Relaxed structures from a DFT study of cyclo[C(CHCH3)CCHCHCH] adsorbed on Ni/Si-terminated NiSi(111)

They can include metastable forms and reference structures, such as a clean host or a free molecule. Learned potentials proposed many of the starting structures, and made any amorphous part.

A slab (C7H7Ni42Si48), relaxed in rev-vdW-DF2 with the first 51 atoms held:
104
Lattice="12.2077 0 0 -3.6401 9.4845 0 0 0 25" pbc="T T F"
Si 10.925 0.632 6
Si 5.643 3.794 6
Si 0.36 6.955 6
Ni 10.224 2.833 6.214
Ni 4.942 5.995 6.214
Ni -0.341 9.156 6.214
Si 5.426 0.475 6.349
Si 0.144 3.637 6.349
Si 7.069 6.798 6.349
Si 1.746 1.488 6.425
Si 8.671 4.65 6.425
Si 3.389 7.811 6.425
Ni 3.874 2.291 6.56
Ni -1.409 5.453 6.56
Ni 5.516 8.614 6.56
Si 8.455 1.331 6.774
Si 3.172 4.492 6.774
Si -2.11 7.654 6.774
Ni 6.365 2.25 7.511
Ni 1.083 5.412 7.511
Ni 8.008 8.573 7.511
Ni -0.119 1.743 7.78
Ni 6.806 4.905 7.78
Ni 1.523 8.066 7.78
Si 9.998 2.662 8.517
Si 4.716 5.824 8.517
Si -0.567 8.985 8.517
Ni 2.372 1.702 8.731
Ni 9.297 4.863 8.731
Ni 4.015 8.025 8.731
Si 6.102 0.357 8.942
Si 4.499 2.505 8.866
Si 0.82 3.518 8.942
Si -0.783 5.667 8.866
Si 7.745 6.68 8.942
Si 6.142 8.828 8.866
Ni 8.229 1.16 9.077
Ni 2.947 4.321 9.077
Ni -2.336 7.483 9.077
Si 0.603 0.2 9.291
Si 7.528 3.361 9.291
Si 2.246 6.522 9.291
Ni 10.721 1.119 10.028
Ni 5.438 4.28 10.028
Ni 0.156 7.441 10.028
Ni 4.236 0.612 10.296
Ni -1.046 3.773 10.296
Ni 5.879 6.934 10.296
Si 2.147 1.531 11.033
Si 9.072 4.692 11.033
Si 3.789 7.854 11.033
Ni 1.441 3.723 11.248
Ni 8.367 6.882 11.226
Ni 6.696 0.555 11.303
Si 8.855 1.337 11.411
Si 5.165 2.39 11.437
Si 3.573 4.523 11.401
Si -1.701 7.664 11.406
Si -0.089 5.532 11.469
Si 6.824 8.702 11.467
Ni 0.397 0.002 11.578
Ni 7.312 3.164 11.57
Ni 2.041 6.361 11.617
Si -0.324 2.219 11.798
Si 6.613 5.384 11.782
Si 1.297 8.547 11.772
Ni 4.472 6.292 12.548
Ni 9.767 3.123 12.555
Ni -0.827 9.456 12.596
Ni 3.278 2.631 12.806
Ni -1.971 5.734 12.832
Ni 4.92 8.93 12.816
Si 1.271 3.398 13.642
Si 8.235 6.587 13.626
Ni 5.739 2.504 13.656
Ni 0.474 5.636 13.706
Ni 7.384 8.837 13.696
Si 0.928 0.084 13.948
Si 6.662 0.373 13.874
Si 7.863 3.202 13.931
Ni 1.04 8.162 13.914
Si 9.49 1.208 14.014
Ni -0.525 1.856 13.995
Si 4.239 4.359 14.004
Ni 6.435 5.007 13.971
Si -1.105 7.502 13.989
Si 2.618 6.198 14.149
Si 5.887 7.218 14.13
Si 4.108 1.017 14.196
Si -1.074 4.062 14.25
C 2.497 8.68 15.277
C 3.1 7.376 15.723
H 4.203 7.3 15.8
C 4.08 0.613 16.069
C 1.347 8.888 16.109
H 3.056 0.296 16.338
H 5.54 2.093 16.748
C 2.337 6.971 16.9
C 4.533 1.737 17.012
H 3.845 2.594 16.955
C 1.297 7.842 17.099
H 2.549 6.074 17.481
H 0.525 7.761 17.864
H 4.556 1.383 18.056

A slab (C7H7Ni42Si48), relaxed in rev-vdW-DF2 with the first 51 atoms held:
104
Lattice="12.2077 0 0 -3.6401 9.4845 0 0 0 25" pbc="T T F"
Si 10.925 0.632 6
Si 5.643 3.794 6
Si 0.36 6.955 6
Ni 10.224 2.833 6.214
Ni 4.942 5.995 6.214
Ni -0.341 9.156 6.214
Si 5.426 0.475 6.349
Si 0.144 3.637 6.349
Si 7.069 6.798 6.349
Si 1.746 1.488 6.425
Si 8.671 4.65 6.425
Si 3.389 7.811 6.425
Ni 3.874 2.291 6.56
Ni -1.409 5.453 6.56
Ni 5.516 8.614 6.56
Si 8.455 1.331 6.774
Si 3.172 4.492 6.774
Si -2.11 7.654 6.774
Ni 6.365 2.25 7.511
Ni 1.083 5.412 7.511
Ni 8.008 8.573 7.511
Ni -0.119 1.743 7.78
Ni 6.806 4.905 7.78
Ni 1.523 8.066 7.78
Si 9.998 2.662 8.517
Si 4.716 5.824 8.517
Si -0.567 8.985 8.517
Ni 2.372 1.702 8.731
Ni 9.297 4.863 8.731
Ni 4.015 8.025 8.731
Si 6.102 0.357 8.942
Si 4.499 2.505 8.866
Si 0.82 3.518 8.942
Si -0.783 5.667 8.866
Si 7.745 6.68 8.942
Si 6.142 8.828 8.866
Ni 8.229 1.16 9.077
Ni 2.947 4.321 9.077
Ni -2.336 7.483 9.077
Si 0.603 0.2 9.291
Si 7.528 3.361 9.291
Si 2.246 6.522 9.291
Ni 10.721 1.119 10.028
Ni 5.438 4.28 10.028
Ni 0.156 7.441 10.028
Ni 4.236 0.612 10.296
Ni -1.046 3.773 10.296
Ni 5.879 6.934 10.296
Si 2.147 1.531 11.033
Si 9.072 4.692 11.033
Si 3.789 7.854 11.033
Ni 6.726 0.559 11.226
Ni 8.365 6.885 11.248
Ni 1.412 3.716 11.304
Si 8.866 1.346 11.406
Si 3.571 4.5 11.409
Si -0.12 5.551 11.439
Si -1.71 7.684 11.402
Si 5.18 2.378 11.468
Si 6.836 8.694 11.468
Ni 0.398 0.038 11.618
Ni 7.32 3.162 11.57
Ni 2.029 6.327 11.569
Si -0.349 2.223 11.775
Si 6.599 5.38 11.798
Si 1.329 8.546 11.782
Ni -0.81 9.454 12.548
Ni 9.731 3.138 12.617
Ni 4.482 6.286 12.555
Ni 3.277 2.607 12.812
Ni -2.008 5.795 12.811
Ni 4.952 8.898 12.828
Si 6.592 0.272 13.627
Si 8.189 6.564 13.641
Ni 5.734 2.52 13.701
Ni 0.453 5.675 13.657
Ni 7.396 8.804 13.706
Ni -0.603 1.852 13.921
Si 7.835 3.266 13.923
Si 1.385 3.55 13.87
Si 2.577 6.366 13.932
Si 9.464 1.174 13.987
Si 4.199 4.372 14.012
Ni 6.387 5.03 13.996
Si -1.048 7.526 14.008
Ni 1.151 8.172 13.973
Si 4.241 0.896 14.136
Si -2.67 9.364 14.149
Si -1.174 4.184 14.207
Si 5.844 7.233 14.253
C 0.866 2.381 15.278
C 1.453 1.065 15.714
H 2.557 0.981 15.78
C -1.112 3.864 16.109
C -0.245 2.629 16.152
H 9.186 2.889 16.532
H -0.533 4.716 16.517
H 9.166 4.656 16.74
C 0.708 0.68 16.906
C 9.778 3.753 16.874
C -0.302 1.579 17.135
H -2.73 9.264 17.484
H 11.158 1.511 17.924
H 9.958 3.628 17.954

A slab (C7H7Ni42Si48), relaxed in rev-vdW-DF2 with the first 51 atoms held:
104
Lattice="12.2077 0 0 -3.6401 9.4845 0 0 0 25" pbc="T T F"
Si 10.925 0.632 6
Si 5.643 3.794 6
Si 0.36 6.955 6
Ni 10.224 2.833 6.214
Ni 4.942 5.995 6.214
Ni -0.341 9.156 6.214
Si 5.426 0.475 6.349
Si 0.144 3.637 6.349
Si 7.069 6.798 6.349
Si 1.746 1.488 6.425
Si 8.671 4.65 6.425
Si 3.389 7.811 6.425
Ni 3.874 2.291 6.56
Ni -1.409 5.453 6.56
Ni 5.516 8.614 6.56
Si 8.455 1.331 6.774
Si 3.172 4.492 6.774
Si -2.11 7.654 6.774
Ni 6.365 2.25 7.511
Ni 1.083 5.412 7.511
Ni 8.008 8.573 7.511
Ni -0.119 1.743 7.78
Ni 6.806 4.905 7.78
Ni 1.523 8.066 7.78
Si 9.998 2.662 8.517
Si 4.716 5.824 8.517
Si -0.567 8.985 8.517
Ni 2.372 1.702 8.731
Ni 9.297 4.863 8.731
Ni 4.015 8.025 8.731
Si 6.102 0.357 8.942
Si 4.499 2.505 8.866
Si 0.82 3.518 8.942
Si -0.783 5.667 8.866
Si 7.745 6.68 8.942
Si 6.142 8.828 8.866
Ni 8.229 1.16 9.077
Ni 2.947 4.321 9.077
Ni -2.336 7.483 9.077
Si 0.603 0.2 9.291
Si 7.528 3.361 9.291
Si 2.246 6.522 9.291
Ni 10.721 1.119 10.028
Ni 5.438 4.28 10.028
Ni 0.156 7.441 10.028
Ni 4.236 0.612 10.296
Ni -1.046 3.773 10.296
Ni 5.879 6.934 10.296
Si 2.147 1.531 11.033
Si 9.072 4.692 11.033
Si 3.789 7.854 11.033
Ni 6.725 0.574 11.241
Ni 1.44 3.712 11.223
Ni 8.371 6.88 11.198
Si 8.867 1.35 11.417
Si 3.572 4.515 11.405
Si -1.709 7.67 11.439
Si 5.177 2.381 11.455
Si -0.119 5.524 11.496
Si 6.819 8.687 11.484
Ni 0.396 0.01 11.602
Ni 7.31 3.17 11.576
Ni 2.021 6.335 11.58
Si 1.35 8.554 11.74
Si -0.332 2.232 11.794
Si 6.615 5.391 11.787
Ni 4.491 6.295 12.537
Ni 9.761 3.147 12.555
Ni -0.815 9.449 12.593
Ni 3.284 2.621 12.806
Ni 4.922 8.951 12.849
Ni -1.991 5.807 12.887
Si 6.529 0.289 13.645
Si 1.261 3.42 13.628
Si 8.172 6.622 13.572
Ni 5.717 2.518 13.671
Ni 0.451 5.664 13.733
Ni 7.358 8.87 13.699
Si 7.846 3.224 13.94
Ni 1.23 8.129 13.885
Si 9.469 1.248 14.043
Ni -0.542 1.894 13.989
Si 4.226 4.371 14.007
Ni 6.417 5.031 13.974
Si 2.596 6.289 13.952
Si 0.912 0.129 14.072
Si -0.959 7.535 14.076
Si 4.153 0.921 14.227
Si 5.843 7.246 14.228
Si -1.098 4.097 14.252
C -1.906 8.554 15.48
C 3.553 0.941 16.046
H 2.866 1.816 16.031
H 8.804 6.93 16.047
C -2.591 7.585 16.356
C -0.887 9.207 16.371
H 5.229 2.148 16.747
C 4.688 1.233 17.032
H 5.412 0.403 17.058
C -1.975 7.577 17.579
C -0.939 8.57 17.591
H 4.297 1.378 18.051
H -2.224 6.917 18.408
H -0.315 8.808 18.451

A slab (C7H7Ni42Si48), relaxed in rev-vdW-DF2 with the first 51 atoms held:
104
Lattice="12.2077 0 0 -3.6401 9.4845 0 0 0 25" pbc="T T F"
Si 10.925 0.632 6
Si 5.643 3.794 6
Si 0.36 6.955 6
Ni 10.224 2.833 6.214
Ni 4.942 5.995 6.214
Ni -0.341 9.156 6.214
Si 5.426 0.475 6.349
Si 0.144 3.637 6.349
Si 7.069 6.798 6.349
Si 1.746 1.488 6.425
Si 8.671 4.65 6.425
Si 3.389 7.811 6.425
Ni 3.874 2.291 6.56
Ni -1.409 5.453 6.56
Ni 5.516 8.614 6.56
Si 8.455 1.331 6.774
Si 3.172 4.492 6.774
Si -2.11 7.654 6.774
Ni 6.365 2.25 7.511
Ni 1.083 5.412 7.511
Ni 8.008 8.573 7.511
Ni -0.119 1.743 7.78
Ni 6.806 4.905 7.78
Ni 1.523 8.066 7.78
Si 9.998 2.662 8.517
Si 4.716 5.824 8.517
Si -0.567 8.985 8.517
Ni 2.372 1.702 8.731
Ni 9.297 4.863 8.731
Ni 4.015 8.025 8.731
Si 6.102 0.357 8.942
Si 4.499 2.505 8.866
Si 0.82 3.518 8.942
Si -0.783 5.667 8.866
Si 7.745 6.68 8.942
Si 6.142 8.828 8.866
Ni 8.229 1.16 9.077
Ni 2.947 4.321 9.077
Ni -2.336 7.483 9.077
Si 0.603 0.2 9.291
Si 7.528 3.361 9.291
Si 2.246 6.522 9.291
Ni 10.721 1.119 10.028
Ni 5.438 4.28 10.028
Ni 0.156 7.441 10.028
Ni 4.236 0.612 10.296
Ni -1.046 3.773 10.296
Ni 5.879 6.934 10.296
Si 2.147 1.531 11.033
Si 9.072 4.692 11.033
Si 3.789 7.854 11.033
Ni 6.729 0.566 11.213
Ni 1.442 3.737 11.242
Ni 8.369 6.873 11.229
Si 8.856 1.347 11.431
Si 3.583 4.509 11.417
Si -1.703 7.675 11.412
Si 5.185 2.367 11.499
Si -0.112 5.539 11.472
Si 6.814 8.687 11.464
Ni 0.392 0.007 11.573
Ni 7.329 3.172 11.583
Ni 2.02 6.329 11.579
Si -0.282 2.229 11.733
Si 6.58 5.388 11.788
Si 1.336 8.553 11.787
Ni -0.776 9.464 12.544
Ni 9.747 3.111 12.605
Ni 4.457 6.309 12.553
Ni -2.012 5.765 12.834
Ni 3.294 2.625 12.859
Ni 4.942 8.947 12.855
Si 6.558 0.285 13.601
Si 8.165 6.57 13.609
Ni 5.8 2.581 13.709
Si 1.245 3.458 13.653
Ni 0.415 5.663 13.703
Ni 7.407 8.806 13.685
Ni -0.405 1.807 13.88
Si 2.546 6.377 13.944
Si -2.672 9.458 13.95
Si 9.633 1.14 14.04
Ni 6.323 5.114 13.978
Si -1.049 7.54 13.992
Ni 1.139 8.199 13.976
Si 7.939 3.557 14.051
Si 4.172 4.403 14.054
Si 4.254 0.95 14.215
Si 5.806 7.296 14.246
Si -1.162 4.066 14.255
C 8.792 1.803 15.56
C 8.867 3.262 15.897
C 10.226 3.974 16.003
H 9.424 6.004 16.211
H 7.455 0.214 16.314
C 7.803 1.247 16.368
H 10.883 3.313 16.6
C 10.151 5.336 16.701
H -1.078 5.84 16.68
C 7.872 3.454 16.949
C 7.253 2.254 17.218
H 7.664 4.407 17.431
H 9.853 5.223 17.754
H 6.445 2.098 17.931

A slab (C7H7Ni42Si48), relaxed in rev-vdW-DF2 with the first 51 atoms held:
104
Lattice="12.2077 0 0 -3.6401 9.4845 0 0 0 25" pbc="T T F"
Si 10.925 0.632 6
Si 5.643 3.794 6
Si 0.36 6.955 6
Ni 10.224 2.833 6.214
Ni 4.942 5.995 6.214
Ni -0.341 9.156 6.214
Si 5.426 0.475 6.349
Si 0.144 3.637 6.349
Si 7.069 6.798 6.349
Si 1.746 1.488 6.425
Si 8.671 4.65 6.425
Si 3.389 7.811 6.425
Ni 3.874 2.291 6.56
Ni -1.409 5.453 6.56
Ni 5.516 8.614 6.56
Si 8.455 1.331 6.774
Si 3.172 4.492 6.774
Si -2.11 7.654 6.774
Ni 6.365 2.25 7.511
Ni 1.083 5.412 7.511
Ni 8.008 8.573 7.511
Ni -0.119 1.743 7.78
Ni 6.806 4.905 7.78
Ni 1.523 8.066 7.78
Si 9.998 2.662 8.517
Si 4.716 5.824 8.517
Si -0.567 8.985 8.517
Ni 2.372 1.702 8.731
Ni 9.297 4.863 8.731
Ni 4.015 8.025 8.731
Si 6.102 0.357 8.942
Si 4.499 2.505 8.866
Si 0.82 3.518 8.942
Si -0.783 5.667 8.866
Si 7.745 6.68 8.942
Si 6.142 8.828 8.866
Ni 8.229 1.16 9.077
Ni 2.947 4.321 9.077
Ni -2.336 7.483 9.077
Si 0.603 0.2 9.291
Si 7.528 3.361 9.291
Si 2.246 6.522 9.291
Ni 10.721 1.119 10.028
Ni 5.438 4.28 10.028
Ni 0.156 7.441 10.028
Ni 4.236 0.612 10.296
Ni -1.046 3.773 10.296
Ni 5.879 6.934 10.296
Si 2.147 1.531 11.033
Si 9.072 4.692 11.033
Si 3.789 7.854 11.033
Ni 8.388 6.891 11.231
Ni 6.699 0.555 11.259
Ni 1.381 3.73 11.326
Si 8.846 1.313 11.383
Si 5.194 2.391 11.422
Si 3.56 4.505 11.409
Si -0.074 5.583 11.408
Si -1.682 7.685 11.433
Si 6.83 8.686 11.447
Ni 0.412 0.002 11.616
Ni 7.329 3.166 11.566
Ni 2.058 6.332 11.561
Si -0.311 2.159 11.812
Si 6.635 5.391 11.778
Si 1.295 8.536 11.776
Ni 9.741 3.088 12.551
Ni 4.515 6.28 12.566
Ni 3.304 2.598 12.728
Ni -0.85 9.473 12.674
Ni -1.925 5.712 12.804
Ni 4.933 8.864 12.827
Si 6.536 0.271 13.645
Ni 5.805 2.497 13.62
Si -0.631 3.943 13.615
Si 8.243 6.562 13.61
Ni 0.607 5.736 13.687
Ni 7.376 8.762 13.662
Si 7.908 3.269 13.924
Si 4.356 4.313 13.929
Si 2.689 6.674 13.876
Si 9.375 1.144 13.953
Ni 6.478 5.024 13.985
Si -1.032 7.46 13.999
Ni 1.11 8.254 13.962
Ni 11.509 1.748 14.081
Si 4.153 1.035 14.238
Si -2.702 9.246 14.178
Si 5.853 7.205 14.298
Si 2.057 4.092 14.384
C 1.508 2.863 15.671
C 0.042 2.703 15.833
C 2.094 1.629 15.974
C 1.049 0.596 16.052
C -0.245 1.336 16.075
C 3.524 1.266 16.071
H -0.604 3.52 16.17
H 3.596 0.254 16.508
H 4.337 3.259 16.498
H 11.079 0.952 16.579
H -2.46 9.238 16.746
H 5.439 1.925 16.885
C 4.384 2.234 16.893
H 4.03 2.259 17.936
